Relaxed structures from a DFT study of Al(acac)(CH3) adsorbed on Ru(0001)

They can include metastable forms and reference structures, such as a clean host or a free molecule. Learned potentials proposed many of the starting structures, and made any amorphous part.

A slab (AlC6H10O2Ru64), relaxed in rev-vdW-DF2 with the first 32 atoms held:
83
Lattice="10.8425 0 0 -5.4212 9.3898 0 0 0 25" pbc="T T F"
Ru 0 1.565 6
Ru 2.711 1.565 6
Ru 5.421 1.565 6
Ru 8.132 1.565 6
Ru -1.355 3.912 6
Ru 1.355 3.912 6
Ru 4.066 3.912 6
Ru 6.777 3.912 6
Ru -2.711 6.26 6
Ru 0 6.26 6
Ru 2.711 6.26 6
Ru 5.421 6.26 6
Ru -4.066 8.607 6
Ru -1.355 8.607 6
Ru 1.355 8.607 6
Ru 4.066 8.607 6
Ru 1.355 0.783 8.138
Ru 4.066 0.783 8.138
Ru 6.777 0.783 8.138
Ru 9.487 0.783 8.138
Ru 0 3.13 8.138
Ru 2.711 3.13 8.138
Ru 5.421 3.13 8.138
Ru 8.132 3.13 8.138
Ru -1.355 5.477 8.138
Ru 1.355 5.477 8.138
Ru 4.066 5.477 8.138
Ru 6.777 5.477 8.138
Ru -2.711 7.825 8.138
Ru 0 7.825 8.138
Ru 2.711 7.825 8.138
Ru 5.421 7.825 8.138
Ru -1.327 8.62 10.243
Ru 0.007 1.554 10.26
Ru 2.713 1.555 10.258
Ru 5.429 1.567 10.271
Ru 8.139 1.555 10.281
Ru -1.349 3.918 10.254
Ru 1.357 3.908 10.264
Ru 4.074 3.909 10.265
Ru 6.788 3.907 10.263
Ru -2.698 6.235 10.252
Ru -0.009 6.246 10.271
Ru 5.422 6.248 10.258
Ru 2.718 6.257 10.28
Ru -4.068 8.616 10.283
Ru 1.376 8.602 10.28
Ru 4.08 8.607 10.281
Ru 4.083 0.811 12.319
Ru 6.784 0.788 12.332
Ru 9.492 0.788 12.337
Ru 0.005 3.129 12.33
Ru 2.697 3.112 12.33
Ru 5.417 3.101 12.317
Ru 8.14 3.1 12.321
Ru 1.347 5.462 12.328
Ru 4.016 5.455 12.328
Ru 0.045 7.848 12.316
Ru 2.716 7.83 12.331
Ru -2.622 7.852 12.284
Ru 1.356 0.83 12.371
Ru 6.741 5.425 12.408
Ru -1.374 5.532 12.441
Ru 5.408 7.802 12.381
C -2.068 6.233 14.437
O -2.291 7.639 14.364
C 7.512 5.476 14.517
C 6.169 5.976 14.506
O 5.846 7.331 14.502
Al -3.784 8.719 14.562
H 4.084 5.372 14.694
H 7.617 4.462 14.917
H 5.269 4.096 15.129
C 5.075 5.177 15.165
H -0.094 6.456 15.289
H -0.813 4.841 15.523
C -1.03 5.919 15.495
C 1.594 0.346 16.233
H 4.975 5.5 16.218
H 0.648 0.9 16.328
H 2.418 1.074 16.262
H -1.405 6.233 16.488
H -3.728 9.061 17.099

A slab (AlC6H10O2Ru64), relaxed in rev-vdW-DF2 with the first 32 atoms held:
83
Lattice="10.8425 0 0 -5.4212 9.3898 0 0 0 25" pbc="T T F"
Ru 0 1.565 6
Ru 2.711 1.565 6
Ru 5.421 1.565 6
Ru 8.132 1.565 6
Ru -1.355 3.912 6
Ru 1.355 3.912 6
Ru 4.066 3.912 6
Ru 6.777 3.912 6
Ru -2.711 6.26 6
Ru 0 6.26 6
Ru 2.711 6.26 6
Ru 5.421 6.26 6
Ru -4.066 8.607 6
Ru -1.355 8.607 6
Ru 1.355 8.607 6
Ru 4.066 8.607 6
Ru 1.355 0.783 8.138
Ru 4.066 0.783 8.138
Ru 6.777 0.783 8.138
Ru 9.487 0.783 8.138
Ru 0 3.13 8.138
Ru 2.711 3.13 8.138
Ru 5.421 3.13 8.138
Ru 8.132 3.13 8.138
Ru -1.355 5.477 8.138
Ru 1.355 5.477 8.138
Ru 4.066 5.477 8.138
Ru 6.777 5.477 8.138
Ru -2.711 7.825 8.138
Ru 0 7.825 8.138
Ru 2.711 7.825 8.138
Ru 5.421 7.825 8.138
Ru 4.075 8.603 10.245
Ru 0.014 1.555 10.28
Ru 2.724 1.562 10.265
Ru 5.429 1.559 10.264
Ru 8.136 1.56 10.267
Ru -1.349 3.911 10.276
Ru 1.364 3.904 10.263
Ru 4.068 3.91 10.263
Ru 6.79 3.913 10.262
Ru -2.695 6.257 10.288
Ru 0.003 6.253 10.27
Ru 2.718 6.255 10.273
Ru 5.431 6.254 10.268
Ru -4.051 8.604 10.275
Ru -1.361 8.605 10.261
Ru 1.37 8.606 10.266
Ru 1.358 0.794 12.316
Ru 4.071 0.836 12.313
Ru 6.795 0.806 12.329
Ru 9.472 0.754 12.321
Ru 0.002 3.076 12.341
Ru 2.738 3.11 12.318
Ru 5.422 3.134 12.325
Ru 8.092 3.104 12.319
Ru 6.734 5.444 12.323
Ru 1.39 5.457 12.344
Ru 4.095 5.476 12.333
Ru 5.383 7.819 12.32
Ru 0.006 7.89 12.322
Ru -1.367 5.433 12.411
Ru -2.729 7.832 12.434
Ru 2.724 7.827 12.352
H -3.286 8.463 14.091
H 0.331 2.751 14.379
C -0.204 4.899 14.535
O 1.047 5.434 14.515
C -1.413 7.132 14.466
O -0.248 7.837 14.484
C -1.383 5.695 14.601
Al 1.536 7.239 14.56
C -2.62 7.884 14.896
C -0.229 3.486 15.034
H -2.283 5.217 14.995
H -1.248 3.11 15.183
H -3.353 7.245 15.403
H -2.323 8.739 15.521
H 0.345 3.437 15.977
C 2.317 7.695 16.297
H 3.296 7.208 16.419
H 2.471 8.782 16.378
H 1.665 7.375 17.126

A slab (AlC6H10O2Ru64), relaxed in rev-vdW-DF2 with the first 32 atoms held:
83
Lattice="10.8425 0 0 -5.4212 9.3898 0 0 0 25" pbc="T T F"
Ru 0 1.565 6
Ru 2.711 1.565 6
Ru 5.421 1.565 6
Ru 8.132 1.565 6
Ru -1.355 3.912 6
Ru 1.355 3.912 6
Ru 4.066 3.912 6
Ru 6.777 3.912 6
Ru -2.711 6.26 6
Ru 0 6.26 6
Ru 2.711 6.26 6
Ru 5.421 6.26 6
Ru -4.066 8.607 6
Ru -1.355 8.607 6
Ru 1.355 8.607 6
Ru 4.066 8.607 6
Ru 1.355 0.783 8.138
Ru 4.066 0.783 8.138
Ru 6.777 0.783 8.138
Ru 9.487 0.783 8.138
Ru 0 3.13 8.138
Ru 2.711 3.13 8.138
Ru 5.421 3.13 8.138
Ru 8.132 3.13 8.138
Ru -1.355 5.477 8.138
Ru 1.355 5.477 8.138
Ru 4.066 5.477 8.138
Ru 6.777 5.477 8.138
Ru -2.711 7.825 8.138
Ru 0 7.825 8.138
Ru 2.711 7.825 8.138
Ru 5.421 7.825 8.138
Ru 8.135 1.562 10.25
Ru 5.439 6.232 10.247
Ru 0.012 1.562 10.285
Ru 2.717 1.561 10.273
Ru 5.431 1.568 10.279
Ru -1.349 3.907 10.277
Ru 1.362 3.906 10.267
Ru 4.07 3.908 10.279
Ru 6.782 3.922 10.261
Ru -2.706 6.253 10.261
Ru 0.001 6.26 10.264
Ru 2.718 6.254 10.264
Ru -4.051 8.606 10.268
Ru -1.344 8.613 10.258
Ru 1.366 8.601 10.271
Ru 4.059 8.625 10.262
Ru 4.117 0.817 12.322
Ru 6.798 0.775 12.327
Ru -0.005 3.147 12.34
Ru 2.707 3.143 12.332
Ru 5.427 3.143 12.328
Ru 8.137 3.13 12.327
Ru -1.331 5.448 12.327
Ru 4.043 5.433 12.32
Ru 1.347 5.479 12.332
Ru 0.031 7.813 12.315
Ru 2.678 7.835 12.323
Ru 5.367 7.773 12.283
Ru 1.365 0.78 12.381
Ru 9.476 0.802 12.364
Ru 6.772 5.534 12.437
Ru -2.658 7.86 12.408
C 6.498 6.525 14.437
O 5.377 7.399 14.369
O 1.548 0.222 14.518
C -3.07 7.255 14.539
C -2.854 8.668 14.521
Al 5.166 9.231 14.575
H 4.123 0.797 14.684
H -2.237 6.665 14.935
H -0.772 8.533 15.142
C -1.616 9.236 15.167
H 5.337 4.892 15.258
H 7.097 4.731 15.497
C 6.261 5.445 15.476
H 3.573 0.108 16.216
H 8.678 0.026 16.269
C 9.725 0.362 16.252
H 9.73 1.457 16.365
H 6.164 5.91 16.476
H 4.827 9.31 17.115

A slab (AlC6H10O2Ru64), relaxed in rev-vdW-DF2 with the first 32 atoms held:
83
Lattice="10.8425 0 0 -5.4212 9.3898 0 0 0 25" pbc="T T F"
Ru 0 1.565 6
Ru 2.711 1.565 6
Ru 5.421 1.565 6
Ru 8.132 1.565 6
Ru -1.355 3.912 6
Ru 1.355 3.912 6
Ru 4.066 3.912 6
Ru 6.777 3.912 6
Ru -2.711 6.26 6
Ru 0 6.26 6
Ru 2.711 6.26 6
Ru 5.421 6.26 6
Ru -4.066 8.607 6
Ru -1.355 8.607 6
Ru 1.355 8.607 6
Ru 4.066 8.607 6
Ru 1.355 0.783 8.138
Ru 4.066 0.783 8.138
Ru 6.777 0.783 8.138
Ru 9.487 0.783 8.138
Ru 0 3.13 8.138
Ru 2.711 3.13 8.138
Ru 5.421 3.13 8.138
Ru 8.132 3.13 8.138
Ru -1.355 5.477 8.138
Ru 1.355 5.477 8.138
Ru 4.066 5.477 8.138
Ru 6.777 5.477 8.138
Ru -2.711 7.825 8.138
Ru 0 7.825 8.138
Ru 2.711 7.825 8.138
Ru 5.421 7.825 8.138
Ru -4.061 8.606 10.243
Ru 0.003 1.568 10.277
Ru 2.719 1.563 10.267
Ru 5.43 1.555 10.264
Ru 8.134 1.565 10.263
Ru -1.346 3.898 10.264
Ru 1.358 3.918 10.287
Ru 4.065 3.912 10.262
Ru 6.789 3.909 10.264
Ru -2.709 6.262 10.268
Ru 0.012 6.254 10.272
Ru 2.714 6.256 10.276
Ru 5.431 6.254 10.267
Ru -1.349 8.605 10.273
Ru 1.367 8.607 10.264
Ru 4.074 8.611 10.28
Ru 1.382 0.749 12.319
Ru 4.058 0.802 12.333
Ru 6.785 0.815 12.32
Ru 9.482 0.773 12.318
Ru 2.763 3.106 12.321
Ru 5.422 3.126 12.326
Ru 8.091 3.097 12.315
Ru -1.407 5.444 12.325
Ru 4.108 5.448 12.317
Ru 6.753 5.476 12.329
Ru 2.76 7.848 12.347
Ru 5.457 7.819 12.32
Ru 0.004 7.861 12.343
Ru 0.007 3.099 12.425
Ru 1.405 5.48 12.418
Ru -2.714 7.831 12.352
H -0.289 2.347 14.111
H 2.89 8.329 14.366
C -0.021 4.623 14.476
O -1.22 5.266 14.491
C 1.297 6.791 14.536
O 0.202 7.597 14.517
C 1.203 5.371 14.61
Al -1.605 7.108 14.56
C -0.059 3.199 14.905
H 2.07 4.835 15.003
C 2.53 7.483 15.029
H 3.365 6.792 15.19
H 0.881 2.877 15.369
H -0.919 3.039 15.573
H 2.283 8.017 15.965
C -2.395 7.545 16.298
H -3.389 7.082 16.395
H -2.522 8.634 16.403
H -1.764 7.188 17.127

A slab (AlC6H10O2Ru64), relaxed in rev-vdW-DF2 with the first 32 atoms held:
83
Lattice="10.8425 0 0 -5.4212 9.3898 0 0 0 25" pbc="T T F"
Ru 0 1.565 6
Ru 2.711 1.565 6
Ru 5.421 1.565 6
Ru 8.132 1.565 6
Ru -1.355 3.912 6
Ru 1.355 3.912 6
Ru 4.066 3.912 6
Ru 6.777 3.912 6
Ru -2.711 6.26 6
Ru 0 6.26 6
Ru 2.711 6.26 6
Ru 5.421 6.26 6
Ru -4.066 8.607 6
Ru -1.355 8.607 6
Ru 1.355 8.607 6
Ru 4.066 8.607 6
Ru 1.355 0.783 8.138
Ru 4.066 0.783 8.138
Ru 6.777 0.783 8.138
Ru 9.487 0.783 8.138
Ru 0 3.13 8.138
Ru 2.711 3.13 8.138
Ru 5.421 3.13 8.138
Ru 8.132 3.13 8.138
Ru -1.355 5.477 8.138
Ru 1.355 5.477 8.138
Ru 4.066 5.477 8.138
Ru 6.777 5.477 8.138
Ru -2.711 7.825 8.138
Ru 0 7.825 8.138
Ru 2.711 7.825 8.138
Ru 5.421 7.825 8.138
Ru -1.376 8.617 10.243
Ru 0.012 1.563 10.283
Ru 2.711 1.573 10.282
Ru 5.447 1.553 10.272
Ru 8.13 1.56 10.254
Ru -1.344 3.909 10.261
Ru 1.355 3.913 10.281
Ru 4.072 3.909 10.279
Ru 6.787 3.905 10.264
Ru 0.001 6.243 10.283
Ru -2.696 6.254 10.255
Ru 2.725 6.254 10.258
Ru 5.424 6.255 10.267
Ru -4.061 8.602 10.271
Ru 1.378 8.618 10.252
Ru 4.07 8.612 10.264
Ru 1.35 0.778 12.335
Ru 4.031 0.805 12.316
Ru 9.515 0.8 12.322
Ru -0.003 3.124 12.338
Ru 2.709 3.126 12.329
Ru 5.441 3.128 12.327
Ru 8.133 3.131 12.333
Ru 4.111 5.438 12.328
Ru 6.798 5.473 12.328
Ru -2.739 7.816 12.321
Ru 5.452 7.83 12.315
Ru -0.061 7.881 12.285
Ru 6.743 0.727 12.44
Ru -1.392 5.447 12.369
Ru 1.382 5.473 12.381
Ru 2.776 7.817 12.411
O -0.048 8.269 14.366
C 1.059 9.165 14.44
O 1.572 6.081 14.503
C 2.584 7.039 14.508
C 2.345 8.452 14.522
Al -0.236 6.436 14.563
H 4.149 5.535 14.695
H 3.171 9.049 14.923
H 4.662 7.198 15.131
C 3.823 6.49 15.166
H 5.297 1.374 15.288
C 6.23 0.833 15.497
H 7.054 1.56 15.525
C -1.091 5.889 16.236
H 3.594 6.242 16.22
H -1.081 4.794 16.337
H -2.139 6.222 16.261
H 6.143 0.352 16.49
H -0.565 6.325 17.1
